Relaxed structures from a DFT study of MoO2Cl2 adsorbed on Mo(110) precovered with 8.0 Cl per nm²

They can include metastable forms and reference structures, such as a clean host or a free molecule. Learned potentials proposed many of the starting structures, and made any amorphous part.

A slab (Cl9Mo64), relaxed in rev-vdW-DF2 with the first 32 atoms held:
73
Lattice="10.9074 0 0 -3.6358 10.2836 0 0 0 22.5" pbc="T T F"
Mo 0 0 6
Mo 2.727 0 6
Mo 5.454 0 6
Mo 8.181 0 6
Mo -0.909 2.571 6
Mo 1.818 2.571 6
Mo 4.545 2.571 6
Mo 7.272 2.571 6
Mo -1.818 5.142 6
Mo 0.909 5.142 6
Mo 3.636 5.142 6
Mo 6.363 5.142 6
Mo -2.727 7.713 6
Mo 0 7.713 6
Mo 2.727 7.713 6
Mo 5.454 7.713 6
Mo 0.909 1.285 8.226
Mo 3.636 1.285 8.226
Mo 6.363 1.285 8.226
Mo 9.089 1.285 8.226
Mo 0 3.856 8.226
Mo 2.727 3.856 8.226
Mo 5.454 3.856 8.226
Mo 8.181 3.856 8.226
Mo -0.909 6.427 8.226
Mo 1.818 6.427 8.226
Mo 4.545 6.427 8.226
Mo 7.272 6.427 8.226
Mo -1.818 8.998 8.226
Mo 0.909 8.998 8.226
Mo 3.636 8.998 8.226
Mo 6.363 8.998 8.226
Mo 1.818 2.571 10.446
Mo 6.349 5.148 10.443
Mo 2.738 7.702 10.443
Mo 8.17 7.723 10.442
Mo 4.559 10.277 10.443
Mo 2.731 0.003 10.457
Mo 5.429 0.017 10.481
Mo -0.907 2.576 10.457
Mo 4.543 2.566 10.457
Mo 7.272 2.571 10.461
Mo -1.794 5.125 10.481
Mo 0.905 5.139 10.457
Mo 3.65 5.161 10.459
Mo 0 7.712 10.462
Mo 5.453 7.713 10.546
Mo 7.258 10.265 10.459
Mo 6.395 1.25 12.539
Mo 0.935 1.322 12.527
Mo 2.701 3.819 12.527
Mo 8.148 3.892 12.538
Mo -0.956 6.445 12.539
Mo 0.956 8.981 12.539
Mo 9.121 1.308 12.666
Mo 5.422 3.834 12.665
Mo 1.809 6.39 12.666
Mo 4.509 6.376 12.656
Mo 7.335 6.384 12.683
Mo -1.81 9.036 12.665
Mo 3.57 9.042 12.685
Mo 6.399 9.049 12.656
Mo 3.578 1.325 12.923
Mo 0.057 3.816 12.925
Cl 5.361 2.106 14.607
Cl 1.816 2.573 14.607
Cl 9.181 3.036 14.607
Cl 5.839 5.457 14.586
Cl 0.198 5.758 14.605
Cl 3.2 7.322 14.588
Cl 7.708 8.103 14.587
Cl -0.198 9.668 14.606
Cl 5.07 9.969 14.586

A slab (Cl9Mo64), relaxed in rev-vdW-DF2 with the first 32 atoms held:
73
Lattice="10.9074 0 0 -3.6358 10.2836 0 0 0 22.5" pbc="T T F"
Mo 0 0 6
Mo 2.727 0 6
Mo 5.454 0 6
Mo 8.181 0 6
Mo -0.909 2.571 6
Mo 1.818 2.571 6
Mo 4.545 2.571 6
Mo 7.272 2.571 6
Mo -1.818 5.142 6
Mo 0.909 5.142 6
Mo 3.636 5.142 6
Mo 6.363 5.142 6
Mo -2.727 7.713 6
Mo 0 7.713 6
Mo 2.727 7.713 6
Mo 5.454 7.713 6
Mo 0.909 1.285 8.226
Mo 3.636 1.285 8.226
Mo 6.363 1.285 8.226
Mo 9.089 1.285 8.226
Mo 0 3.856 8.226
Mo 2.727 3.856 8.226
Mo 5.454 3.856 8.226
Mo 8.181 3.856 8.226
Mo -0.909 6.427 8.226
Mo 1.818 6.427 8.226
Mo 4.545 6.427 8.226
Mo 7.272 6.427 8.226
Mo -1.818 8.998 8.226
Mo 0.909 8.998 8.226
Mo 3.636 8.998 8.226
Mo 6.363 8.998 8.226
Mo 1.811 2.577 10.45
Mo 4.548 2.572 10.445
Mo 6.365 5.16 10.431
Mo -0.018 7.734 10.418
Mo 5.463 7.704 10.432
Mo -3.629 10.272 10.449
Mo 5.448 0.009 10.469
Mo 8.155 0.015 10.484
Mo -0.91 2.582 10.499
Mo 7.261 2.574 10.471
Mo -1.815 5.136 10.45
Mo 0.918 5.127 10.512
Mo 3.634 5.143 10.455
Mo -2.719 7.727 10.505
Mo 2.728 7.715 10.464
Mo -0.922 10.269 10.461
Mo 3.661 1.343 12.525
Mo 1.776 6.493 12.544
Mo 9.108 1.232 12.556
Mo 5.45 3.814 12.556
Mo -0.018 3.873 12.646
Mo 7.254 6.361 12.557
Mo 3.703 8.959 12.554
Mo 0.92 1.308 12.651
Mo 8.083 3.888 12.672
Mo 4.539 6.41 12.681
Mo -0.885 6.464 12.674
Mo -1.791 9.028 12.653
Mo 0.917 9.01 12.679
Mo 6.274 9.023 12.691
Mo 2.757 3.874 12.765
Mo 6.3 1.286 12.923
Cl 8.059 2.044 14.618
Cl 4.738 2.448 14.607
Cl 1.236 2.912 14.602
Cl -1.34 4.873 14.573
Cl 2.945 5.751 14.585
Cl 6.124 7.105 14.605
Cl -0.532 8.115 14.617
Cl 2.524 9.616 14.603
Cl -3.158 9.949 14.566

A slab (Cl11Mo65O2), relaxed in rev-vdW-DF2 with the first 32 atoms held:
78
Lattice="10.9074 0 0 -3.6358 10.2836 0 0 0 25" pbc="T T F"
Mo 0 0 6
Mo 2.727 0 6
Mo 5.454 0 6
Mo 8.181 0 6
Mo -0.909 2.571 6
Mo 1.818 2.571 6
Mo 4.545 2.571 6
Mo 7.272 2.571 6
Mo -1.818 5.142 6
Mo 0.909 5.142 6
Mo 3.636 5.142 6
Mo 6.363 5.142 6
Mo -2.727 7.713 6
Mo 0 7.713 6
Mo 2.727 7.713 6
Mo 5.454 7.713 6
Mo 0.909 1.285 8.226
Mo 3.636 1.285 8.226
Mo 6.363 1.285 8.226
Mo 9.089 1.285 8.226
Mo 0 3.856 8.226
Mo 2.727 3.856 8.226
Mo 5.454 3.856 8.226
Mo 8.181 3.856 8.226
Mo -0.909 6.427 8.226
Mo 1.818 6.427 8.226
Mo 4.545 6.427 8.226
Mo 7.272 6.427 8.226
Mo -1.818 8.998 8.226
Mo 0.909 8.998 8.226
Mo 3.636 8.998 8.226
Mo 6.363 8.998 8.226
Mo 2.708 0.059 10.444
Mo 7.313 2.561 10.441
Mo -1.789 5.132 10.414
Mo 0.946 5.179 10.433
Mo 8.146 7.73 10.444
Mo 1.789 10.264 10.376
Mo 4.546 10.276 10.446
Mo 10.855 0.034 10.503
Mo -0.909 2.583 10.508
Mo 1.807 2.598 10.502
Mo 4.541 2.567 10.483
Mo 3.64 5.146 10.518
Mo 6.368 5.109 10.462
Mo 0.002 7.691 10.454
Mo 2.724 7.707 10.467
Mo 5.438 7.696 10.483
Mo 7.319 6.343 12.525
Mo 3.561 8.934 12.53
Mo -1.894 9.059 12.539
Mo 6.188 1.114 12.558
Mo 5.54 3.753 12.554
Mo 0.117 4.125 12.601
Mo 0.766 9.075 12.636
Mo 8.784 1.178 12.721
Mo 3.524 1.291 12.726
Mo 2.861 3.913 12.68
Mo -0.974 6.637 12.68
Mo 0.871 1.386 12.772
Mo 8.439 4.069 12.774
Mo 4.605 6.47 12.798
Mo 1.844 6.479 12.867
Mo 6.28 9.045 12.87
O 6.169 7.224 13.987
O -3.073 9.924 13.954
Cl 7.049 2.651 14.322
Cl -0.734 2.537 14.385
Cl 0.343 7.503 14.548
Cl 5.025 0.275 14.583
Cl 4.547 4.588 14.629
Cl 1.454 4.73 14.607
Cl 3.333 7.505 14.627
Mo 8.009 7.882 14.551
Cl 2.336 1.754 14.827
Cl 5.113 10.077 14.832
Cl 8.303 5.444 15.063
Cl -2.005 8.487 16.604

A slab (Cl11Mo65O2), relaxed in rev-vdW-DF2 with the first 32 atoms held:
78
Lattice="10.9074 0 0 -3.6358 10.2836 0 0 0 25" pbc="T T F"
Mo 0 0 6
Mo 2.727 0 6
Mo 5.454 0 6
Mo 8.181 0 6
Mo -0.909 2.571 6
Mo 1.818 2.571 6
Mo 4.545 2.571 6
Mo 7.272 2.571 6
Mo -1.818 5.142 6
Mo 0.909 5.142 6
Mo 3.636 5.142 6
Mo 6.363 5.142 6
Mo -2.727 7.713 6
Mo 0 7.713 6
Mo 2.727 7.713 6
Mo 5.454 7.713 6
Mo 0.909 1.285 8.226
Mo 3.636 1.285 8.226
Mo 6.363 1.285 8.226
Mo 9.089 1.285 8.226
Mo 0 3.856 8.226
Mo 2.727 3.856 8.226
Mo 5.454 3.856 8.226
Mo 8.181 3.856 8.226
Mo -0.909 6.427 8.226
Mo 1.818 6.427 8.226
Mo 4.545 6.427 8.226
Mo 7.272 6.427 8.226
Mo -1.818 8.998 8.226
Mo 0.909 8.998 8.226
Mo 3.636 8.998 8.226
Mo 6.363 8.998 8.226
Mo 0.01 0.039 10.354
Mo 4.531 2.573 10.437
Mo 6.395 5.157 10.427
Mo -2.721 7.702 10.405
Mo 5.447 7.696 10.377
Mo -0.919 10.251 10.432
Mo 5.438 0.005 10.525
Mo 8.119 0.031 10.485
Mo 1.817 2.571 10.458
Mo 7.246 2.579 10.513
Mo 9.959 2.611 10.505
Mo -1.821 5.149 10.51
Mo 0.924 5.121 10.539
Mo 3.633 5.128 10.462
Mo 0.007 7.697 10.474
Mo 2.686 7.718 10.493
Mo 6.389 9.083 12.384
Mo 3.514 1.16 12.55
Mo 5.566 3.951 12.546
Mo 0.706 1.278 12.639
Mo 1.861 6.42 12.647
Mo 4.518 6.55 12.618
Mo -1.795 8.954 12.643
Mo 9.01 1.303 12.684
Mo 0.043 3.793 12.665
Mo -1.007 6.496 12.663
Mo 3.709 8.979 12.705
Mo 6.201 1.381 12.789
Mo 2.801 3.787 12.76
Mo 7.152 6.523 12.76
Mo 0.915 8.983 12.835
Mo 8.184 3.89 12.859
O -3.211 9.802 13.869
O 5.235 9.788 13.889
Cl 4.588 2.549 14.454
Cl 3.258 5.551 14.543
Cl 1.274 2.759 14.619
Cl -1.14 4.775 14.598
Cl 6.696 4.945 14.609
Cl 0.627 7.21 14.625
Cl -0.55 10.034 14.589
Cl 7.976 2.122 14.724
Mo 6.572 8.293 14.734
Cl 2.51 9.794 14.652
Cl -2.619 7.737 16.168
Cl 4.968 7.708 16.273

A slab (Cl11Mo65O2), relaxed in rev-vdW-DF2 with the first 32 atoms held:
78
Lattice="10.9074 0 0 -3.6358 10.2836 0 0 0 25" pbc="T T F"
Mo 0 0 6
Mo 2.727 0 6
Mo 5.454 0 6
Mo 8.181 0 6
Mo -0.909 2.571 6
Mo 1.818 2.571 6
Mo 4.545 2.571 6
Mo 7.272 2.571 6
Mo -1.818 5.142 6
Mo 0.909 5.142 6
Mo 3.636 5.142 6
Mo 6.363 5.142 6
Mo -2.727 7.713 6
Mo 0 7.713 6
Mo 2.727 7.713 6
Mo 5.454 7.713 6
Mo 0.909 1.285 8.226
Mo 3.636 1.285 8.226
Mo 6.363 1.285 8.226
Mo 9.089 1.285 8.226
Mo 0 3.856 8.226
Mo 2.727 3.856 8.226
Mo 5.454 3.856 8.226
Mo 8.181 3.856 8.226
Mo -0.909 6.427 8.226
Mo 1.818 6.427 8.226
Mo 4.545 6.427 8.226
Mo 7.272 6.427 8.226
Mo -1.818 8.998 8.226
Mo 0.909 8.998 8.226
Mo 3.636 8.998 8.226
Mo 6.363 8.998 8.226
Mo 2.708 0.06 10.444
Mo 7.314 2.561 10.442
Mo -1.79 5.132 10.414
Mo 0.945 5.179 10.433
Mo 8.146 7.73 10.445
Mo 1.789 10.263 10.376
Mo 4.546 10.276 10.445
Mo 10.855 0.033 10.503
Mo -0.908 2.584 10.507
Mo 1.808 2.598 10.502
Mo 4.542 2.567 10.484
Mo 3.639 5.146 10.518
Mo 6.367 5.109 10.462
Mo 0.001 7.691 10.454
Mo 2.724 7.707 10.467
Mo 5.438 7.696 10.483
Mo 7.317 6.341 12.526
Mo 3.562 8.935 12.53
Mo -1.895 9.059 12.54
Mo 6.188 1.113 12.559
Mo 5.54 3.753 12.555
Mo 0.118 4.124 12.602
Mo 0.766 9.075 12.635
Mo 8.787 1.177 12.716
Mo 3.525 1.29 12.727
Mo 2.861 3.912 12.68
Mo -0.976 6.637 12.679
Mo 0.871 1.386 12.771
Mo 8.44 4.066 12.773
Mo 4.603 6.468 12.799
Mo 1.842 6.479 12.865
Mo 6.281 9.043 12.871
O 6.168 7.225 13.988
O -3.073 9.924 13.954
Cl 7.044 2.654 14.323
Cl -0.737 2.538 14.383
Cl 0.342 7.502 14.548
Cl 5.023 0.275 14.583
Cl 4.547 4.591 14.63
Cl 1.454 4.73 14.607
Cl 3.331 7.505 14.625
Mo 8.009 7.882 14.552
Cl 2.334 1.754 14.827
Cl 5.11 10.077 14.829
Cl 8.301 5.444 15.062
Cl -2.006 8.487 16.606

A slab (Cl11Mo65O2), relaxed in rev-vdW-DF2 with the first 32 atoms held:
78
Lattice="10.9074 0 0 -3.6358 10.2836 0 0 0 25" pbc="T T F"
Mo 0 0 6
Mo 2.727 0 6
Mo 5.454 0 6
Mo 8.181 0 6
Mo -0.909 2.571 6
Mo 1.818 2.571 6
Mo 4.545 2.571 6
Mo 7.272 2.571 6
Mo -1.818 5.142 6
Mo 0.909 5.142 6
Mo 3.636 5.142 6
Mo 6.363 5.142 6
Mo -2.727 7.713 6
Mo 0 7.713 6
Mo 2.727 7.713 6
Mo 5.454 7.713 6
Mo 0.909 1.285 8.226
Mo 3.636 1.285 8.226
Mo 6.363 1.285 8.226
Mo 9.089 1.285 8.226
Mo 0 3.856 8.226
Mo 2.727 3.856 8.226
Mo 5.454 3.856 8.226
Mo 8.181 3.856 8.226
Mo -0.909 6.427 8.226
Mo 1.818 6.427 8.226
Mo 4.545 6.427 8.226
Mo 7.272 6.427 8.226
Mo -1.818 8.998 8.226
Mo 0.909 8.998 8.226
Mo 3.636 8.998 8.226
Mo 6.363 8.998 8.226
Mo 1.818 2.571 10.447
Mo 6.349 5.148 10.442
Mo 2.737 7.701 10.44
Mo 8.17 7.724 10.443
Mo 4.559 10.277 10.444
Mo 2.732 0.004 10.458
Mo 5.429 0.017 10.481
Mo -0.907 2.576 10.456
Mo 4.543 2.566 10.458
Mo 7.271 2.571 10.462
Mo -1.794 5.125 10.482
Mo 0.905 5.139 10.457
Mo 3.65 5.162 10.455
Mo -0.001 7.714 10.462
Mo 5.454 7.713 10.546
Mo 7.259 10.265 10.459
Mo 6.393 1.249 12.538
Mo 0.932 1.323 12.532
Mo 2.703 3.823 12.526
Mo 8.147 3.895 12.537
Mo -0.955 6.446 12.539
Mo 0.955 8.981 12.541
Mo 9.127 1.309 12.665
Mo 5.422 3.834 12.667
Mo 1.808 6.391 12.665
Mo 4.509 6.376 12.655
Mo 7.334 6.384 12.688
Mo -1.809 9.041 12.67
Mo 3.567 9.038 12.684
Mo 6.398 9.048 12.654
Mo 3.578 1.325 12.931
Mo 0.057 3.815 12.922
Cl 5.366 2.105 14.608
Cl 1.857 2.581 14.591
Cl 9.182 3.038 14.603
Cl 5.838 5.455 14.587
Cl 0.199 5.754 14.603
Cl 3.199 7.317 14.588
Cl 7.705 8.1 14.579
Cl -0.201 9.667 14.606
Cl 5.053 9.96 14.564
O 0.184 0.643 16.56
Cl 8.158 1.339 17.781
Cl 0.19 3.643 17.797
Mo -0.491 1.484 17.872
O 0.066 0.763 19.295

A slab (Cl9Mo64), relaxed in rev-vdW-DF2 with the first 32 atoms held:
73
Lattice="10.9074 0 0 -3.6358 10.2836 0 0 0 25" pbc="T T F"
Mo 0 0 6
Mo 2.727 0 6
Mo 5.454 0 6
Mo 8.181 0 6
Mo -0.909 2.571 6
Mo 1.818 2.571 6
Mo 4.545 2.571 6
Mo 7.272 2.571 6
Mo -1.818 5.142 6
Mo 0.909 5.142 6
Mo 3.636 5.142 6
Mo 6.363 5.142 6
Mo -2.727 7.713 6
Mo 0 7.713 6
Mo 2.727 7.713 6
Mo 5.454 7.713 6
Mo 0.909 1.285 8.226
Mo 3.636 1.285 8.226
Mo 6.363 1.285 8.226
Mo 9.089 1.285 8.226
Mo 0 3.856 8.226
Mo 2.727 3.856 8.226
Mo 5.454 3.856 8.226
Mo 8.181 3.856 8.226
Mo -0.909 6.427 8.226
Mo 1.818 6.427 8.226
Mo 4.545 6.427 8.226
Mo 7.272 6.427 8.226
Mo -1.818 8.998 8.226
Mo 0.909 8.998 8.226
Mo 3.636 8.998 8.226
Mo 6.363 8.998 8.226
Mo 8.167 0.009 10.395
Mo -0.913 2.588 10.442
Mo 7.279 2.58 10.448
Mo 0.899 5.149 10.402
Mo -2.712 7.703 10.425
Mo 2.71 7.71 10.442
Mo 1.811 10.274 10.447
Mo 2.737 0.012 10.505
Mo 4.576 2.549 10.464
Mo 1.825 2.565 10.512
Mo 3.644 5.137 10.512
Mo 6.356 5.128 10.506
Mo 9.08 5.152 10.454
Mo -0.013 7.719 10.453
Mo 5.461 7.701 10.487
Mo -3.622 10.28 10.487
Mo 9.03 1.13 12.609
Mo 0.843 1.318 12.61
Mo 6.319 1.315 12.643
Mo 2.88 3.749 12.643
Mo 8.232 3.792 12.567
Mo -0.004 4.012 12.649
Mo -0.902 6.424 12.592
Mo 1.671 6.381 12.649
Mo 4.493 6.478 12.61
Mo 6.47 8.922 12.608
Mo 0.984 8.975 12.565
Mo 3.761 9.104 12.61
Mo 7.27 6.474 12.725
Mo -1.864 8.986 12.726
Mo 3.592 1.297 12.77
Mo 5.428 3.893 12.77
Cl -0.63 2.376 14.431
Cl 3.01 7.509 14.433
Cl 5.029 0.24 14.572
Cl 1.944 0.384 14.613
Cl 6.9 2.889 14.572
Cl 1.639 4.624 14.575
Cl 5.745 5.753 14.613
Cl -1.972 7.184 14.637
Cl 5.296 9.753 14.619
